Relaxed structures: P63/mmc Ta2AlC(0001) on F-43m CdTe(110)

15 cells of Ta2AlC(0001) on 4 of CdTe(110), with [11-20] along [1-10]; the film is strained by +0.3% and −1.7% in the plane and +0.9% along its normal. The learned potential PET-MAD placed the film on the substrate, for up to three pairs of terminations. DFT then relaxed up to 6 Å on each side of the interface, with the rest of the substrate held and the rest of the film rigid, and the same atoms of each slab alone.

The interface (30 Al, 30 C, 40 Cd, 60 Ta and 40 Te atoms), relaxed in r2SCAN+rVV10:
200
Lattice="-9.2304 0 0 -4.6152 -13.0538 0 0 0 50.4" pbc="T T F"
Te -9.233 -8.013 7.494
Te -4.618 -8.013 7.494
Te -9.233 -1.486 7.494
Te -4.618 -1.486 7.494
Cd -11.542 -9.321 8.301
Cd -6.927 -9.321 8.301
Cd -6.927 -2.794 8.301
Cd -2.311 -2.794 8.301
Cd -9.232 -6.595 9.914
Cd -4.616 -6.595 9.914
Cd -9.232 -0.068 9.914
Cd -4.616 -0.068 9.914
Te -11.541 -11.475 10.043
Te -6.926 -11.475 10.043
Te -6.926 -4.948 10.043
Te -2.31 -4.948 10.043
Cd -11.538 -9.79 12.305
Cd -6.923 -9.79 12.305
Te -9.23 -8.159 12.305
Te -4.615 -8.159 12.305
Cd -6.923 -3.264 12.305
Cd -2.308 -3.264 12.305
Te -9.23 -1.632 12.305
Te -4.615 -1.632 12.305
Te -11.538 -11.422 14.613
Te -6.923 -11.422 14.613
Cd -9.23 -6.527 14.613
Cd -4.615 -6.527 14.613
Te -6.923 -4.895 14.613
Te -2.308 -4.895 14.613
Cd -4.615 0 14.613
Cd 0 0 14.613
Cd -11.538 -9.79 16.92
Cd -6.923 -9.79 16.92
Te -9.23 -8.159 16.92
Te -4.615 -8.159 16.92
Cd -6.923 -3.264 16.92
Cd -2.308 -3.264 16.92
Te -9.23 -1.632 16.92
Te -4.615 -1.632 16.92
Te -11.538 -11.422 19.228
Te -6.923 -11.422 19.228
Cd -9.23 -6.527 19.228
Cd -4.615 -6.527 19.228
Te -6.923 -4.895 19.228
Te -2.308 -4.895 19.228
Cd -4.615 0 19.228
Cd 0 0 19.228
Cd -11.538 -9.79 21.535
Cd -6.923 -9.79 21.535
Te -9.23 -8.159 21.535
Te -4.615 -8.159 21.535
Cd -6.923 -3.264 21.535
Cd -2.308 -3.264 21.535
Te -9.23 -1.632 21.535
Te -4.615 -1.632 21.535
Te -11.538 -11.422 23.843
Te -6.923 -11.422 23.843
Cd -9.23 -6.527 23.843
Cd -4.615 -6.527 23.843
Te -6.923 -4.895 23.843
Te -2.308 -4.895 23.843
Cd -4.615 0 23.843
Cd 0 0 23.843
Cd -6.924 -9.644 25.962
Cd -6.927 -3.107 26.044
Cd -11.537 -9.778 26.116
Te -9.261 -8.125 26.08
Te -4.585 -8.129 26.076
Te -9.303 -1.606 26.22
Te -4.55 -1.609 26.215
Cd -2.312 -3.413 26.376
Cd -8.935 -7.297 28.709
Cd -4.902 -7.322 28.708
Te -2.315 -5.278 28.828
Te -6.936 -4.426 28.791
Cd -8.46 -0.683 28.768
Cd -5.397 -0.698 28.766
Te -11.547 -10.625 28.858
Te -6.939 -9.993 28.877
Ta -6.933 -6.293 31.012
Ta -13.098 -11.555 31.106
Ta -9.99 -11.551 31.102
Ta -6.935 -11.585 31.105
Ta -11.545 -8.935 31.11
Ta -8.449 -8.902 31.085
Ta -5.418 -8.901 31.086
Ta -10.011 -6.302 31.123
Ta -3.853 -6.3 31.118
Ta -8.485 -3.658 31.07
Ta -5.384 -3.664 31.07
Ta -2.313 -3.664 31.144
Ta -6.928 -1.121 31.141
Ta -3.839 -1.095 31.19
Ta -0.791 -1.1 31.184
C -11.548 -12.373 32.327
C -10.009 -9.778 32.317
C -6.936 -9.784 32.332
C -3.858 -9.779 32.315
C -11.551 -7.151 32.337
C -8.461 -7.151 32.33
C -5.409 -7.151 32.326
C -10.014 -4.546 32.344
C -6.934 -4.541 32.294
C -3.853 -4.548 32.342
C -8.471 -12.388 32.384
C -5.395 -12.386 32.379
C -8.475 -1.944 32.381
C -5.39 -1.946 32.382
C -2.32 -1.932 32.426
Ta -11.551 -10.614 33.62
Ta -8.48 -10.617 33.61
Ta -5.39 -10.618 33.608
Ta -10.013 -8.013 33.61
Ta -6.938 -8.005 33.602
Ta -3.865 -8.014 33.604
Ta -8.471 -5.402 33.595
Ta -5.401 -5.404 33.593
Ta -2.324 -5.404 33.635
Ta -10.008 -2.807 33.646
Ta -6.936 -2.805 33.62
Ta -3.864 -2.808 33.641
Ta -8.466 -0.176 33.633
Ta -5.404 -0.171 33.634
Ta -2.317 -0.176 33.66
Al -13.087 -11.488 35.862
Al -10.011 -11.488 35.862
Al -6.934 -11.488 35.862
Al -11.549 -8.877 35.862
Al -8.472 -8.877 35.862
Al -5.396 -8.877 35.862
Al -10.011 -6.267 35.862
Al -6.934 -6.267 35.862
Al -3.857 -6.267 35.862
Al -8.472 -3.656 35.862
Al -5.395 -3.656 35.862
Al -2.319 -3.656 35.862
Al -6.934 -1.045 35.862
Al -3.857 -1.045 35.862
Al -0.78 -1.045 35.862
Ta -11.548 -10.625 38.102
Ta -8.472 -10.625 38.102
Ta -5.395 -10.625 38.102
Ta -10.01 -8.014 38.102
Ta -6.933 -8.014 38.102
Ta -3.856 -8.014 38.102
Ta -8.472 -5.403 38.102
Ta -5.395 -5.403 38.102
Ta -2.318 -5.403 38.102
Ta -10.01 -2.792 38.102
Ta -6.933 -2.792 38.102
Ta -3.856 -2.792 38.102
Ta -8.472 -0.181 38.102
Ta -5.395 -0.181 38.102
Ta -2.318 -0.181 38.102
C -11.547 -12.368 39.38
C -8.47 -12.368 39.38
C -5.394 -12.368 39.38
C -10.009 -9.758 39.38
C -6.932 -9.758 39.38
C -3.855 -9.758 39.38
C -11.547 -7.147 39.38
C -8.47 -7.147 39.38
C -5.394 -7.147 39.38
C -10.009 -4.536 39.38
C -6.932 -4.536 39.38
C -3.855 -4.536 39.38
C -8.47 -1.925 39.38
C -5.394 -1.925 39.38
C -2.317 -1.925 39.38
Ta -13.086 -11.505 40.64
Ta -10.01 -11.505 40.64
Ta -6.933 -11.505 40.64
Ta -11.548 -8.894 40.64
Ta -8.471 -8.894 40.64
Ta -5.394 -8.894 40.64
Ta -10.01 -6.283 40.64
Ta -6.933 -6.283 40.64
Ta -3.856 -6.283 40.64
Ta -8.471 -3.672 40.64
Ta -5.394 -3.672 40.64
Ta -2.318 -3.672 40.64
Ta -6.933 -1.062 40.64
Ta -3.856 -1.062 40.64
Ta -0.779 -1.062 40.64
Al -11.548 -10.638 42.873
Al -8.471 -10.638 42.873
Al -5.395 -10.638 42.873
Al -10.01 -8.028 42.873
Al -6.933 -8.028 42.873
Al -3.856 -8.028 42.873
Al -8.471 -5.417 42.873
Al -5.395 -5.417 42.873
Al -2.318 -5.417 42.873
Al -10.01 -2.806 42.873
Al -6.933 -2.806 42.873
Al -3.856 -2.806 42.873
Al -8.471 -0.195 42.873
Al -5.395 -0.195 42.873
Al -2.318 -0.195 42.873

The strained slab of P63/mmc Ta2AlC(0001) alone (30 Al, 30 C and 60 Ta atoms), relaxed in r2SCAN+rVV10:
120
Lattice="-9.2304 0 0 -4.6152 -13.0538 0 0 0 25.6" pbc="T T F"
Ta -13.098 -11.504 6.946
Ta -10.021 -11.504 6.946
Ta -6.945 -11.504 6.946
Ta -11.56 -8.893 6.946
Ta -8.483 -8.893 6.946
Ta -5.406 -8.893 6.946
Ta -10.021 -6.283 6.946
Ta -6.945 -6.283 6.946
Ta -3.868 -6.283 6.946
Ta -8.483 -3.672 6.946
Ta -5.406 -3.672 6.946
Ta -2.329 -3.672 6.946
Ta -6.945 -1.061 6.946
Ta -3.868 -1.061 6.946
Ta -0.791 -1.061 6.946
C -11.554 -12.358 8.167
C -8.477 -12.358 8.167
C -5.4 -12.358 8.167
C -10.015 -9.747 8.167
C -6.939 -9.747 8.167
C -3.862 -9.747 8.167
C -11.554 -7.137 8.167
C -8.477 -7.137 8.167
C -5.4 -7.137 8.167
C -10.015 -4.526 8.167
C -6.939 -4.526 8.167
C -3.862 -4.526 8.167
C -8.477 -1.915 8.167
C -5.4 -1.915 8.167
C -2.323 -1.915 8.167
Ta -11.55 -10.604 9.442
Ta -8.473 -10.604 9.442
Ta -5.396 -10.604 9.442
Ta -10.011 -7.994 9.442
Ta -6.934 -7.994 9.442
Ta -3.858 -7.994 9.442
Ta -8.473 -5.383 9.442
Ta -5.396 -5.383 9.442
Ta -2.319 -5.383 9.442
Ta -10.011 -2.772 9.442
Ta -6.935 -2.772 9.442
Ta -3.858 -2.772 9.442
Ta -8.473 -0.161 9.442
Ta -5.396 -0.161 9.442
Ta -2.319 -0.161 9.442
Al -13.091 -11.471 11.688
Al -10.015 -11.471 11.688
Al -6.938 -11.471 11.688
Al -11.553 -8.86 11.688
Al -8.476 -8.86 11.688
Al -5.399 -8.86 11.688
Al -10.015 -6.249 11.688
Al -6.938 -6.249 11.688
Al -3.861 -6.249 11.688
Al -8.476 -3.638 11.688
Al -5.399 -3.638 11.688
Al -2.323 -3.638 11.688
Al -6.938 -1.028 11.688
Al -3.861 -1.028 11.688
Al -0.784 -1.028 11.688
Ta -11.552 -10.607 13.928
Ta -8.475 -10.607 13.928
Ta -5.399 -10.607 13.928
Ta -10.014 -7.996 13.928
Ta -6.937 -7.996 13.928
Ta -3.86 -7.996 13.928
Ta -8.475 -5.386 13.928
Ta -5.399 -5.386 13.928
Ta -2.322 -5.386 13.928
Ta -10.014 -2.775 13.928
Ta -6.937 -2.775 13.928
Ta -3.86 -2.775 13.928
Ta -8.475 -0.164 13.928
Ta -5.399 -0.164 13.928
Ta -2.322 -0.164 13.928
C -11.551 -12.351 15.206
C -8.474 -12.351 15.206
C -5.398 -12.351 15.206
C -10.013 -9.74 15.206
C -6.936 -9.74 15.206
C -3.859 -9.74 15.206
C -11.551 -7.129 15.206
C -8.474 -7.129 15.206
C -5.398 -7.129 15.206
C -10.013 -4.519 15.206
C -6.936 -4.519 15.206
C -3.859 -4.519 15.206
C -8.474 -1.908 15.206
C -5.398 -1.908 15.206
C -2.321 -1.908 15.206
Ta -13.09 -11.487 16.466
Ta -10.014 -11.487 16.466
Ta -6.937 -11.487 16.466
Ta -11.552 -8.877 16.466
Ta -8.475 -8.877 16.466
Ta -5.398 -8.877 16.466
Ta -10.014 -6.266 16.466
Ta -6.937 -6.266 16.466
Ta -3.86 -6.266 16.466
Ta -8.475 -3.655 16.466
Ta -5.398 -3.655 16.466
Ta -2.322 -3.655 16.466
Ta -6.937 -1.044 16.466
Ta -3.86 -1.044 16.466
Ta -0.783 -1.044 16.466
Al -11.552 -10.621 18.699
Al -8.475 -10.621 18.699
Al -5.399 -10.621 18.699
Al -10.014 -8.01 18.699
Al -6.937 -8.01 18.699
Al -3.86 -8.01 18.699
Al -8.475 -5.399 18.699
Al -5.399 -5.399 18.699
Al -2.322 -5.399 18.699
Al -10.014 -2.789 18.699
Al -6.937 -2.789 18.699
Al -3.86 -2.789 18.699
Al -8.475 -0.178 18.699
Al -5.399 -0.178 18.699
Al -2.322 -0.178 18.699

The interface (30 Al, 30 C, 40 Cd, 60 Ta and 40 Te atoms), relaxed in r2SCAN+rVV10:
200
Lattice="-9.2304 0 0 -4.6152 -13.0538 0 0 0 50.4" pbc="T T F"
Te -9.233 -8.013 7.594
Te -4.618 -8.013 7.594
Te -9.233 -1.486 7.594
Te -4.618 -1.486 7.594
Cd -11.542 -9.321 8.4
Cd -6.927 -9.321 8.4
Cd -6.927 -2.794 8.4
Cd -2.311 -2.794 8.4
Cd -9.232 -6.595 10.014
Cd -4.616 -6.595 10.014
Cd -9.232 -0.068 10.014
Cd -4.616 -0.068 10.014
Te -11.541 -11.475 10.142
Te -6.926 -11.475 10.142
Te -6.926 -4.948 10.142
Te -2.31 -4.948 10.142
Cd -11.538 -9.79 12.404
Cd -6.923 -9.79 12.404
Te -9.23 -8.159 12.404
Te -4.615 -8.159 12.404
Cd -6.923 -3.264 12.404
Cd -2.308 -3.264 12.404
Te -9.23 -1.632 12.404
Te -4.615 -1.632 12.404
Te -11.538 -11.422 14.712
Te -6.923 -11.422 14.712
Cd -9.23 -6.527 14.712
Cd -4.615 -6.527 14.712
Te -6.923 -4.895 14.712
Te -2.308 -4.895 14.712
Cd -4.615 0 14.712
Cd 0 0 14.712
Cd -11.538 -9.79 17.019
Cd -6.923 -9.79 17.019
Te -9.23 -8.159 17.019
Te -4.615 -8.159 17.019
Cd -6.923 -3.264 17.019
Cd -2.308 -3.264 17.019
Te -9.23 -1.632 17.019
Te -4.615 -1.632 17.019
Te -11.538 -11.422 19.327
Te -6.923 -11.422 19.327
Cd -9.23 -6.527 19.327
Cd -4.615 -6.527 19.327
Te -6.923 -4.895 19.327
Te -2.308 -4.895 19.327
Cd -4.615 0 19.327
Cd 0 0 19.327
Cd -11.538 -9.79 21.635
Cd -6.923 -9.79 21.635
Te -9.23 -8.159 21.635
Te -4.615 -8.159 21.635
Cd -6.923 -3.264 21.635
Cd -2.308 -3.264 21.635
Te -9.23 -1.632 21.635
Te -4.615 -1.632 21.635
Te -11.538 -11.422 23.942
Te -6.923 -11.422 23.942
Cd -9.23 -6.527 23.942
Cd -4.615 -6.527 23.942
Te -6.923 -4.895 23.942
Te -2.308 -4.895 23.942
Cd -4.615 0 23.942
Cd 0 0 23.942
Te -9.244 -1.739 26.143
Cd -11.584 -9.756 26.196
Cd -6.913 -9.748 26.241
Te -9.241 -8.169 26.207
Te -4.646 -8.106 26.241
Cd -6.909 -3.294 26.237
Te -4.636 -1.657 26.223
Cd -2.357 -3.321 26.285
Te -7.013 -11.504 28.414
Te -11.615 -11.343 28.628
Cd -0.208 -0.433 28.575
Cd -4.737 -0.334 28.693
Te -2.276 -4.777 28.776
Cd -3.755 -7.839 28.872
Cd -9.949 -7.72 28.859
Te -6.832 -4.221 29.043
Al -6.841 -11.059 31.044
Al -5.3 -8.463 31.041
Al -8.382 -8.44 31.036
Al -9.959 -11.186 31.076
Al -12.971 -11.144 31.079
Al -11.448 -8.464 31.053
Al -9.884 -5.952 31.129
Al -3.76 -5.947 31.128
Al -2.254 -3.331 31.068
Al -3.867 -0.804 31.114
Al -0.551 -0.79 31.095
Al -6.824 -5.945 31.203
Al -8.302 -3.329 31.168
Al -5.341 -3.335 31.193
Al -6.762 -0.753 31.181
Ta -8.366 -12.031 33.229
Ta -5.288 -12.028 33.223
Ta -9.904 -9.409 33.242
Ta -11.441 -12.031 33.276
Ta -6.834 -9.402 33.263
Ta -3.754 -9.405 33.255
Ta -11.44 -6.801 33.267
Ta -8.362 -6.81 33.325
Ta -5.288 -6.81 33.326
Ta -9.902 -4.192 33.265
Ta -3.751 -4.198 33.284
Ta -8.352 -1.595 33.33
Ta -2.208 -1.581 33.262
Ta -6.828 -4.202 33.371
Ta -5.292 -1.599 33.357
C -12.99 -12.871 34.545
C -6.828 -12.873 34.519
C -11.443 -10.263 34.523
C -8.369 -10.268 34.519
C -5.291 -10.267 34.52
C -9.909 -7.663 34.549
C -2.21 -5.041 34.549
C -9.897 -12.871 34.554
C -6.826 -7.666 34.573
C -3.746 -7.662 34.553
C -5.278 -5.051 34.59
C -8.381 -5.047 34.583
C -9.913 -2.436 34.554
C -6.831 -2.439 34.608
C -3.735 -2.441 34.567
Ta -12.989 -11.107 35.799
Ta -9.905 -11.106 35.799
Ta -6.83 -11.111 35.789
Ta -11.444 -8.516 35.811
Ta -8.373 -8.52 35.824
Ta -5.292 -8.521 35.824
Ta -9.916 -5.906 35.825
Ta -6.833 -5.913 35.844
Ta -3.741 -5.907 35.826
Ta -8.385 -3.289 35.839
Ta -5.283 -3.292 35.844
Ta -2.213 -3.286 35.819
Ta -6.835 -0.663 35.828
Ta -3.745 -0.663 35.808
Ta -0.684 -0.662 35.803
Al -11.444 -11.983 38.055
Al -8.367 -11.983 38.055
Al -5.291 -11.983 38.055
Al -9.906 -9.373 38.055
Al -6.829 -9.373 38.055
Al -3.752 -9.373 38.055
Al -11.444 -6.762 38.055
Al -8.367 -6.762 38.055
Al -5.291 -6.762 38.055
Al -9.906 -4.151 38.055
Al -6.829 -4.151 38.055
Al -3.752 -4.151 38.055
Al -8.368 -1.54 38.055
Al -5.291 -1.54 38.055
Al -2.214 -1.54 38.055
Ta -12.981 -11.121 40.273
Ta -9.904 -11.121 40.273
Ta -6.827 -11.121 40.273
Ta -11.442 -8.51 40.273
Ta -8.366 -8.51 40.273
Ta -5.289 -8.51 40.273
Ta -9.904 -5.9 40.273
Ta -6.827 -5.9 40.273
Ta -3.75 -5.9 40.273
Ta -8.366 -3.289 40.273
Ta -5.289 -3.289 40.273
Ta -2.212 -3.289 40.273
Ta -6.827 -0.678 40.273
Ta -3.75 -0.678 40.273
Ta -0.674 -0.678 40.273
C -12.981 -12.868 41.553
C -9.904 -12.868 41.553
C -6.827 -12.868 41.553
C -11.443 -10.257 41.553
C -8.366 -10.257 41.553
C -5.289 -10.257 41.553
C -9.904 -7.646 41.553
C -6.827 -7.646 41.553
C -3.751 -7.646 41.553
C -8.366 -5.035 41.553
C -5.289 -5.035 41.553
C -2.212 -5.035 41.553
C -9.904 -2.425 41.553
C -6.827 -2.425 41.553
C -3.751 -2.425 41.553
Ta -11.446 -11.998 42.84
Ta -8.369 -11.998 42.84
Ta -5.292 -11.998 42.84
Ta -9.908 -9.388 42.84
Ta -6.831 -9.388 42.84
Ta -3.754 -9.388 42.84
Ta -11.446 -6.777 42.84
Ta -8.369 -6.777 42.84
Ta -5.292 -6.777 42.84
Ta -9.908 -4.166 42.84
Ta -6.831 -4.166 42.84
Ta -3.754 -4.166 42.84
Ta -8.369 -1.555 42.84
Ta -5.292 -1.555 42.84
Ta -2.216 -1.555 42.84

The strained slab of P63/mmc Ta2AlC(0001) alone (30 Al, 30 C and 60 Ta atoms), relaxed in r2SCAN+rVV10:
120
Lattice="-9.2304 0 0 -4.6152 -13.0538 0 0 0 25.6" pbc="T T F"
Al -12.993 -11.158 6.905
Al -9.916 -11.158 6.905
Al -6.839 -11.159 6.905
Al -11.454 -8.548 6.905
Al -8.378 -8.548 6.905
Al -5.301 -8.548 6.905
Al -9.916 -5.937 6.905
Al -6.839 -5.937 6.905
Al -3.762 -5.937 6.905
Al -8.378 -3.326 6.905
Al -5.301 -3.326 6.905
Al -2.224 -3.326 6.905
Al -6.84 -0.715 6.905
Al -3.762 -0.715 6.905
Al -0.686 -0.715 6.905
Ta -11.453 -12.032 9.15
Ta -8.376 -12.031 9.15
Ta -6.837 -9.421 9.15
Ta -3.76 -9.421 9.15
Ta -5.299 -6.81 9.15
Ta -9.914 -4.199 9.15
Ta -6.837 -4.199 9.15
Ta -8.376 -1.589 9.15
Ta -5.299 -1.589 9.15
Ta -2.222 -1.589 9.15
Ta -5.299 -12.032 9.15
Ta -9.914 -9.421 9.15
Ta -11.453 -6.81 9.15
Ta -8.376 -6.81 9.15
Ta -3.76 -4.199 9.15
C -12.991 -12.885 10.411
C -9.914 -12.885 10.411
C -6.837 -12.885 10.411
C -11.453 -10.274 10.411
C -8.376 -10.274 10.411
C -5.299 -10.274 10.411
C -9.914 -7.664 10.411
C -6.837 -7.664 10.411
C -3.761 -7.664 10.411
C -8.376 -5.053 10.411
C -5.299 -5.053 10.411
C -2.222 -5.053 10.411
C -9.914 -2.442 10.411
C -6.837 -2.442 10.411
C -3.761 -2.442 10.411
Ta -12.992 -11.129 11.68
Ta -9.916 -11.129 11.68
Ta -6.839 -11.129 11.68
Ta -11.454 -8.518 11.68
Ta -8.377 -8.518 11.68
Ta -5.301 -8.518 11.68
Ta -9.916 -5.907 11.68
Ta -6.839 -5.907 11.68
Ta -3.762 -5.907 11.68
Ta -8.377 -3.297 11.68
Ta -5.301 -3.297 11.68
Ta -2.224 -3.296 11.68
Ta -6.839 -0.686 11.68
Ta -3.762 -0.686 11.68
Ta -0.685 -0.686 11.68
Al -11.455 -11.997 13.916
Al -8.378 -11.997 13.916
Al -5.301 -11.997 13.916
Al -9.916 -9.387 13.916
Al -6.84 -9.387 13.916
Al -3.763 -9.387 13.916
Al -11.455 -6.776 13.916
Al -8.378 -6.776 13.916
Al -5.301 -6.776 13.916
Al -9.916 -4.165 13.916
Al -6.84 -4.165 13.916
Al -3.763 -4.165 13.916
Al -8.378 -1.554 13.916
Al -5.301 -1.554 13.916
Al -2.224 -1.554 13.916
Ta -12.991 -11.135 16.134
Ta -9.915 -11.135 16.134
Ta -6.838 -11.135 16.134
Ta -11.453 -8.524 16.134
Ta -8.376 -8.524 16.134
Ta -5.299 -8.524 16.134
Ta -9.915 -5.914 16.134
Ta -6.838 -5.914 16.134
Ta -3.761 -5.914 16.134
Ta -8.376 -3.303 16.134
Ta -5.299 -3.303 16.134
Ta -2.223 -3.303 16.134
Ta -6.838 -0.692 16.134
Ta -3.761 -0.692 16.134
Ta -0.684 -0.692 16.134
C -12.992 -12.882 17.414
C -9.915 -12.882 17.414
C -6.838 -12.882 17.414
C -11.453 -10.271 17.414
C -8.376 -10.271 17.414
C -5.299 -10.271 17.414
C -9.915 -7.66 17.414
C -6.838 -7.66 17.414
C -3.761 -7.66 17.414
C -8.376 -5.049 17.414
C -5.3 -5.049 17.414
C -2.223 -5.049 17.414
C -9.915 -2.439 17.414
C -6.838 -2.439 17.414
C -3.761 -2.439 17.414
Ta -11.457 -12.012 18.701
Ta -8.38 -12.012 18.701
Ta -5.303 -12.012 18.701
Ta -9.918 -9.402 18.701
Ta -6.841 -9.402 18.701
Ta -3.765 -9.402 18.701
Ta -11.457 -6.791 18.701
Ta -8.38 -6.791 18.701
Ta -5.303 -6.791 18.701
Ta -9.918 -4.18 18.701
Ta -6.841 -4.18 18.701
Ta -3.765 -4.18 18.701
Ta -8.38 -1.569 18.701
Ta -5.303 -1.569 18.701
Ta -2.226 -1.569 18.701
